Relaxed structures from a DFT study of these cases, among others:
- a parallel bilayer of CdI2-type ZnCl2 on H-MoTe2 in AbA BcA stacking; sites lettered from the bottom, anions in capitals, strained to a common lattice
- a parallel bilayer of CdI2-type ZnCl2 on H-MoTe2 in AbA CaB stacking; sites lettered from the bottom, anions in capitals, strained to a common lattice
- a parallel bilayer of CdI2-type ZnCl2 on H-MoTe2 midway between AbA BcA and AbA CaB stacking; sites lettered from the bottom, anions in capitals, strained to a common lattice
- a parallel bilayer of CdI2-type ZnCl2 on H-MoTe2 in AbA AbC stacking; sites lettered from the bottom, anions in capitals, strained to a common lattice
- a parallel bilayer of CdI2-type ZnCl2 on H-MoTe2 sliding from AbA BcA to AbA CaB stacking; sites lettered from the bottom, anions in capitals, strained to a common lattice
- a parallel bilayer of CdI2-type ZnCl2 on H-MoTe2 with its upper layer shifted 1/6 of the cell's long diagonal from AbA AbC stacking; sites lettered from the bottom, anions in capitals, strained to a common lattice
- a parallel bilayer of CdI2-type ZnCl2 on H-MoTe2 with its upper layer shifted 5/12 of the cell's long diagonal from AbA AbC stacking; sites lettered from the bottom, anions in capitals, strained to a common lattice
- a parallel bilayer of CdI2-type ZnCl2 on H-MoTe2 with its upper layer shifted 7/12 of the cell's long diagonal from AbA AbC stacking; sites lettered from the bottom, anions in capitals, strained to a common lattice

They can include metastable forms, forms that only their symmetry keeps from distorting, and reference structures, such as a clean host or a free molecule. Many lattices were held, and may come from another functional.

A free-standing sheet (2 Cl and 1 Zn atoms), relaxed in r2SCAN+rVV10 with the lattice free:
3
Lattice="3.054 -1.7632 0 3.054 1.7632 0 0 0 17" pbc="T T F"
Cl 0 0 7.13
Zn 2.036 0 8.5
Cl 4.072 0 9.87

A free-standing sheet (2 Cl and 1 Zn atoms), relaxed in r2SCAN+rVV10:
3
Lattice="3.0326 -1.7632 0 3.0326 1.7632 0 0 0 17" pbc="T T F"
Cl 0.001 0 7.125
Zn 2.022 0 8.5
Cl 4.043 0 9.875

A free-standing sheet (2 Cl and 1 Zn atoms), relaxed in r2SCAN+rVV10:
3
Lattice="3.0593 -1.7663 0 3.0593 1.7663 0 0 0 17" pbc="T T F"
Cl 0 0 7.132
Zn 2.04 0 8.5
Cl 4.079 0 9.868

A free-standing sheet (2 Cl, 1 Mo, 2 Te and 1 Zn atoms), relaxed in r2SCAN+rVV10:
6
Lattice="3.0593 -1.7663 0 3.0593 1.7663 0 0 0 24" pbc="T T F"
Te 0 0 6.846
Mo 2.04 0 8.645
Te 0 0 10.445
Cl 0 0 14.418
Zn 2.04 0 15.786
Cl 4.079 0 17.154

A free-standing sheet (2 Cl, 1 Mo, 2 Te and 1 Zn atoms), relaxed in r2SCAN+rVV10 with the layers' lateral shift held:
6
Lattice="3.0593 -1.7663 0 3.0593 1.7663 0 0 0 24" pbc="T T F"
Te 0.002 0 6.964
Mo 2.04 0 8.763
Te 6.116 0 10.563
Cl 1.034 0 14.299
Zn 3.054 0 15.668
Cl 5.09 0 17.035

A free-standing sheet (2 Cl, 1 Mo, 2 Te and 1 Zn atoms), relaxed in r2SCAN+rVV10:
6
Lattice="3.0593 -1.7663 0 3.0593 1.7663 0 0 0 24" pbc="T T F"
Te 0 0 7.12
Mo 2.04 0 8.919
Te 0 0 10.718
Cl 2.04 0 14.145
Zn 4.079 0 15.512
Cl 0 0 16.88

A free-standing sheet (2 Cl, 1 Mo, 2 Te and 1 Zn atoms), relaxed in r2SCAN+rVV10 with the layers' lateral shift held:
6
Lattice="3.0593 -1.7663 0 3.0593 1.7663 0 0 0 24" pbc="T T F"
Te 6.118 0 7.092
Mo 2.04 0 8.891
Te 0.001 0 10.691
Cl 2.541 0 14.172
Zn 4.593 0 15.54
Cl 0.514 0 16.907

A free-standing sheet (2 Cl, 1 Mo, 2 Te and 1 Zn atoms), relaxed in r2SCAN+rVV10 with the layers' lateral shift held:
6
Lattice="3.0593 -1.7663 0 3.0593 1.7663 0 0 0 24" pbc="T T F"
Te 0 0 7.063
Mo 2.04 0 8.862
Te 0 0 10.662
Cl 3.055 0 14.202
Zn 5.101 0 15.569
Cl 1.023 0 16.936

A free-standing sheet (2 Cl, 1 Mo, 2 Te and 1 Zn atoms), relaxed in r2SCAN+rVV10 with the layers' lateral shift held:
6
Lattice="3.0593 -1.7663 0 3.0593 1.7663 0 0 0 24" pbc="T T F"
Te 0.001 0 7.073
Mo 2.04 0 8.872
Te 6.118 0 10.671
Cl 3.57 0 14.192
Zn 5.609 0 15.559
Cl 1.529 0 16.926

A free-standing sheet (2 Cl, 1 Mo, 2 Te and 1 Zn atoms), relaxed in r2SCAN+rVV10:
6
Lattice="3.0593 -1.7663 0 3.0593 1.7663 0 0 0 24" pbc="T T F"
Te 0 0 7.09
Mo 2.04 0 8.89
Te 0 0 10.689
Cl 4.079 0 14.174
Zn 0 0 15.541
Cl 2.04 0 16.909

A free-standing sheet (2 Cl, 1 Mo, 2 Te and 1 Zn atoms), relaxed in r2SCAN+rVV10 with the layers' lateral shift held:
6
Lattice="3.0593 -1.7663 0 3.0593 1.7663 0 0 0 24" pbc="T T F"
Te 6.117 0 6.954
Mo 2.039 0 8.753
Te 0.002 0 10.553
Cl 5.089 0 14.31
Zn 1.024 0 15.678
Cl 3.065 0 17.045

A free-standing sheet (2 Cl and 1 Zn atoms), relaxed in rev-vdW-DF2 with the lattice free:
3
Lattice="3.0739 -1.7747 0 3.0739 1.7747 0 0 0 17" pbc="T T F"
Cl 0 0 7.121
Zn 2.049 0 8.5
Cl 4.098 0 9.879

A free-standing sheet (2 Cl and 1 Zn atoms), relaxed in rev-vdW-DF2:
3
Lattice="3.0954 -1.7747 0 3.0954 1.7747 0 0 0 17" pbc="T T F"
Cl 6.188 0 7.126
Zn 2.064 0 8.5
Cl 4.13 0 9.874

A free-standing sheet (2 Cl and 1 Zn atoms), relaxed in rev-vdW-DF2:
3
Lattice="3.0591 -1.7662 0 3.0591 1.7662 0 0 0 17" pbc="T T F"
Cl 0 0 7.114
Zn 2.039 0 8.5
Cl 4.079 0 9.886

A free-standing sheet (2 Cl, 1 Mo, 2 Te and 1 Zn atoms), relaxed in rev-vdW-DF2:
6
Lattice="3.0591 -1.7662 0 3.0591 1.7662 0 0 0 24" pbc="T T F"
Te 0 0 6.857
Mo 2.039 0 8.669
Te 0 0 10.482
Cl 0 0 14.369
Zn 2.039 0 15.757
Cl 4.079 0 17.143

A free-standing sheet (2 Cl, 1 Mo, 2 Te and 1 Zn atoms), relaxed in rev-vdW-DF2 with the layers' lateral shift held:
6
Lattice="3.0591 -1.7662 0 3.0591 1.7662 0 0 0 24" pbc="T T F"
Te 0.003 0 6.962
Mo 2.04 0 8.774
Te 6.115 0 10.587
Cl 1.035 0 14.264
Zn 3.055 0 15.653
Cl 5.088 0 17.038

A free-standing sheet (2 Cl, 1 Mo, 2 Te and 1 Zn atoms), relaxed in rev-vdW-DF2:
6
Lattice="3.0591 -1.7662 0 3.0591 1.7662 0 0 0 24" pbc="T T F"
Te 0 0 7.126
Mo 2.039 0 8.938
Te 0 0 10.751
Cl 2.039 0 14.101
Zn 4.079 0 15.488
Cl 0 0 16.874

A free-standing sheet (2 Cl, 1 Mo, 2 Te and 1 Zn atoms), relaxed in rev-vdW-DF2 with the layers' lateral shift held:
6
Lattice="3.0591 -1.7662 0 3.0591 1.7662 0 0 0 24" pbc="T T F"
Te 6.117 0 7.09
Mo 2.039 0 8.902
Te 0.001 0 10.715
Cl 2.54 0 14.137
Zn 4.591 0 15.525
Cl 0.516 0 16.91

A free-standing sheet (2 Cl, 1 Mo, 2 Te and 1 Zn atoms), relaxed in rev-vdW-DF2 with the layers' lateral shift held:
6
Lattice="3.0591 -1.7662 0 3.0591 1.7662 0 0 0 24" pbc="T T F"
Te 0 0 7.064
Mo 2.04 0 8.876
Te 0 0 10.688
Cl 3.054 0 14.164
Zn 5.1 0 15.551
Cl 1.023 0 16.937

A free-standing sheet (2 Cl, 1 Mo, 2 Te and 1 Zn atoms), relaxed in rev-vdW-DF2 with the layers' lateral shift held:
6
Lattice="3.0591 -1.7662 0 3.0591 1.7662 0 0 0 24" pbc="T T F"
Te 0.001 0 7.07
Mo 2.04 0 8.882
Te 6.117 0 10.694
Cl 3.569 0 14.157
Zn 5.608 0 15.544
Cl 1.529 0 16.93

A free-standing sheet (2 Cl, 1 Mo, 2 Te and 1 Zn atoms), relaxed in rev-vdW-DF2:
6
Lattice="3.0591 -1.7662 0 3.0591 1.7662 0 0 0 24" pbc="T T F"
Te 0 0 7.086
Mo 2.039 0 8.898
Te 0 0 10.71
Cl 4.079 0 14.141
Zn 0 0 15.529
Cl 2.039 0 16.914

A free-standing sheet (2 Cl, 1 Mo, 2 Te and 1 Zn atoms), relaxed in rev-vdW-DF2 with the layers' lateral shift held:
6
Lattice="3.0591 -1.7662 0 3.0591 1.7662 0 0 0 24" pbc="T T F"
Te 6.116 0 6.952
Mo 2.039 0 8.764
Te 0.002 0 10.577
Cl 5.089 0 14.274
Zn 1.023 0 15.662
Cl 3.066 0 17.048

A free-standing sheet (2 Cl and 1 Zn atoms), relaxed in optB86b-vdW with the lattice free:
3
Lattice="3.0654 -1.7698 0 3.0654 1.7698 0 0 0 17" pbc="T T F"
Cl 0 0 7.119
Zn 2.044 0 8.5
Cl 4.087 0 9.881

A free-standing sheet (2 Cl and 1 Zn atoms), relaxed in optB86b-vdW:
3
Lattice="3.0869 -1.7698 0 3.0869 1.7698 0 0 0 17" pbc="T T F"
Cl 6.173 0 7.124
Zn 2.058 0 8.5
Cl 4.117 0 9.876

A free-standing sheet (2 Cl and 1 Zn atoms), relaxed in optB86b-vdW:
3
Lattice="3.0537 -1.763 0 3.0537 1.763 0 0 0 17" pbc="T T F"
Cl 0 0 7.114
Zn 2.036 0 8.5
Cl 4.072 0 9.886

A free-standing sheet (2 Cl, 1 Mo, 2 Te and 1 Zn atoms), relaxed in optB86b-vdW:
6
Lattice="3.0537 -1.763 0 3.0537 1.763 0 0 0 24" pbc="T T F"
Te 0 0 6.858
Mo 2.036 0 8.671
Te 0 0 10.485
Cl 0 0 14.368
Zn 2.036 0 15.757
Cl 4.072 0 17.143

A free-standing sheet (2 Cl, 1 Mo, 2 Te and 1 Zn atoms), relaxed in optB86b-vdW with the layers' lateral shift held:
6
Lattice="3.0537 -1.763 0 3.0537 1.763 0 0 0 24" pbc="T T F"
Te 0.003 0 6.963
Mo 2.036 0 8.776
Te 6.104 0 10.591
Cl 1.033 0 14.263
Zn 3.049 0 15.652
Cl 5.079 0 17.038

A free-standing sheet (2 Cl, 1 Mo, 2 Te and 1 Zn atoms), relaxed in optB86b-vdW:
6
Lattice="3.0537 -1.763 0 3.0537 1.763 0 0 0 24" pbc="T T F"
Te 0 0 7.121
Mo 2.036 0 8.935
Te 0 0 10.749
Cl 2.036 0 14.105
Zn 4.072 0 15.493
Cl 0 0 16.879

A free-standing sheet (2 Cl, 1 Mo, 2 Te and 1 Zn atoms), relaxed in optB86b-vdW with the layers' lateral shift held:
6
Lattice="3.0537 -1.763 0 3.0537 1.763 0 0 0 24" pbc="T T F"
Te 6.106 0 7.088
Mo 2.036 0 8.901
Te 0.001 0 10.716
Cl 2.536 0 14.138
Zn 4.583 0 15.526
Cl 0.515 0 16.912

A free-standing sheet (2 Cl, 1 Mo, 2 Te and 1 Zn atoms), relaxed in optB86b-vdW with the layers' lateral shift held:
6
Lattice="3.0537 -1.763 0 3.0537 1.763 0 0 0 24" pbc="T T F"
Te 0 0 7.06
Mo 2.036 0 8.873
Te 0 0 10.688
Cl 3.048 0 14.167
Zn 5.091 0 15.554
Cl 1.022 0 16.94

A free-standing sheet (2 Cl, 1 Mo, 2 Te and 1 Zn atoms), relaxed in optB86b-vdW with the layers' lateral shift held:
6
Lattice="3.0537 -1.763 0 3.0537 1.763 0 0 0 24" pbc="T T F"
Te 0.001 0 7.067
Mo 2.036 0 8.881
Te 6.106 0 10.695
Cl 3.563 0 14.159
Zn 5.598 0 15.547
Cl 1.527 0 16.933

A free-standing sheet (2 Cl, 1 Mo, 2 Te and 1 Zn atoms), relaxed in optB86b-vdW:
6
Lattice="3.0537 -1.763 0 3.0537 1.763 0 0 0 24" pbc="T T F"
Te 0 0 7.084
Mo 2.036 0 8.898
Te 0 0 10.712
Cl 4.072 0 14.142
Zn 0 0 15.53
Cl 2.036 0 16.916

A free-standing sheet (2 Cl, 1 Mo, 2 Te and 1 Zn atoms), relaxed in optB86b-vdW with the layers' lateral shift held:
6
Lattice="3.0537 -1.763 0 3.0537 1.763 0 0 0 24" pbc="T T F"
Te 6.105 0 6.953
Mo 2.035 0 8.766
Te 0.003 0 10.581
Cl 5.079 0 14.273
Zn 1.021 0 15.662
Cl 3.061 0 17.048

A free-standing sheet (2 Cl and 1 Zn atoms), relaxed in LDA with the lattice free:
3
Lattice="3.001 -1.7326 0 3.001 1.7326 0 0 0 17" pbc="T T F"
Cl 0 0 7.145
Zn 2.001 0 8.5
Cl 4.001 0 9.855

A free-standing sheet (2 Cl and 1 Zn atoms), relaxed in LDA:
3
Lattice="2.98 -1.7326 0 2.98 1.7326 0 0 0 17" pbc="T T F"
Cl 0 0 7.14
Zn 1.987 0 8.5
Cl 3.973 0 9.86

A free-standing sheet (2 Cl and 1 Zn atoms), relaxed in LDA:
3
Lattice="3.022 -1.7326 0 3.022 1.7326 0 0 0 17" pbc="T T F"
Cl 0 0 7.151
Zn 2.015 0 8.5
Cl 4.03 0 9.849

A free-standing sheet (2 Cl and 1 Zn atoms), relaxed in LDA:
3
Lattice="3.0007 -1.7325 0 3.0007 1.7325 0 0 0 17" pbc="T T F"
Cl 0 0 7.145
Zn 2 0 8.5
Cl 4.001 0 9.855

A free-standing sheet (2 Cl, 1 Mo, 2 Te and 1 Zn atoms), relaxed in LDA:
6
Lattice="3.0007 -1.7325 0 3.0007 1.7325 0 0 0 24" pbc="T T F"
Te 0 0 6.907
Mo 2 0 8.707
Te 0 0 10.508
Cl 0 0 14.382
Zn 2 0 15.74
Cl 4.001 0 17.094

A free-standing sheet (2 Cl, 1 Mo, 2 Te and 1 Zn atoms), relaxed in LDA with the layers' lateral shift held:
6
Lattice="3.0007 -1.7325 0 3.0007 1.7325 0 0 0 24" pbc="T T F"
Te 0.002 0 7.028
Mo 2 0 8.828
Te 6 0 10.63
Cl 1.009 0 14.261
Zn 2.998 0 15.618
Cl 4.995 0 16.973

A free-standing sheet (2 Cl, 1 Mo, 2 Te and 1 Zn atoms), relaxed in LDA:
6
Lattice="3.0007 -1.7325 0 3.0007 1.7325 0 0 0 24" pbc="T T F"
Te 0 0 7.214
Mo 2 0 9.014
Te 0 0 10.816
Cl 2 0 14.074
Zn 4.001 0 15.432
Cl 0 0 16.787

A free-standing sheet (2 Cl, 1 Mo, 2 Te and 1 Zn atoms), relaxed in LDA with the layers' lateral shift held:
6
Lattice="3.0007 -1.7325 0 3.0007 1.7325 0 0 0 24" pbc="T T F"
Te 6 0 7.179
Mo 2.001 0 8.979
Te 0.001 0 10.781
Cl 2.492 0 14.11
Zn 4.504 0 15.468
Cl 0.506 0 16.822

A free-standing sheet (2 Cl, 1 Mo, 2 Te and 1 Zn atoms), relaxed in LDA with the layers' lateral shift held:
6
Lattice="3.0007 -1.7325 0 3.0007 1.7325 0 0 0 24" pbc="T T F"
Te 0 0 7.134
Mo 2.001 0 8.935
Te 0 0 10.736
Cl 2.995 0 14.155
Zn 5.003 0 15.512
Cl 1.004 0 16.867

A free-standing sheet (2 Cl, 1 Mo, 2 Te and 1 Zn atoms), relaxed in LDA with the layers' lateral shift held:
6
Lattice="3.0007 -1.7325 0 3.0007 1.7325 0 0 0 24" pbc="T T F"
Te 0 0 7.139
Mo 2.001 0 8.94
Te -0.001 0 10.741
Cl 3.5 0 14.15
Zn 5.501 0 15.507
Cl 1.501 0 16.861

A free-standing sheet (2 Cl, 1 Mo, 2 Te and 1 Zn atoms), relaxed in LDA:
6
Lattice="3.0007 -1.7325 0 3.0007 1.7325 0 0 0 24" pbc="T T F"
Te 0 0 7.164
Mo 2 0 8.965
Te 0 0 10.765
Cl 4.001 0 14.125
Zn 0 0 15.483
Cl 2 0 16.837

A free-standing sheet (2 Cl, 1 Mo, 2 Te and 1 Zn atoms), relaxed in LDA with the layers' lateral shift held:
6
Lattice="3.0007 -1.7325 0 3.0007 1.7325 0 0 0 24" pbc="T T F"
Te 6 0 7.012
Mo 2 0 8.813
Te 0.001 0 10.614
Cl 4.996 0 14.277
Zn 1.002 0 15.634
Cl 3.004 0 16.988

A free-standing sheet (2 Cl, 1 Mo, 2 Te and 1 Zn atoms), relaxed in r2SCAN+rVV10 with the layers' lateral shift held:
6
Lattice="3.0593 -1.7663 0 3.0593 1.7663 0 0 0 24" pbc="T T F"
Te 3.059 1.763 7.02
Mo 2.04 0 8.819
Te 3.059 -1.763 10.619
Cl 3.055 0.435 14.245
Zn 5.101 0.443 15.612
Cl 1.022 0.447 16.98
